Relaxed crystal structures

GdNi2Ga (Pmma), relaxed in r2SCAN:
{"group": "Pmma", "cell": {"a": 5.021, "b": 3.95, "c": 6.558}, "sites": [["Gd", "2e", 0.25, 0, 0.2951], ["Ni", "2b", 0, 0.5, 0], ["Ni", "2e", 0.25, 0, 0.8752], ["Ga", "2f", 0.25, 0.5, 0.6692]]}

GdNi2Ga (Pnma), relaxed in r2SCAN:
{"group": "Pnma", "cell": {"a": 7.202, "b": 6.424, "c": 5.578}, "sites": [["Gd", "4c", 0.0339, 0.25, 0.6584], ["Ni", "8d", 0.1682, 0.0591, 0.0819], ["Ga", "4c", 0.3747, 0.25, 0.3394]]}
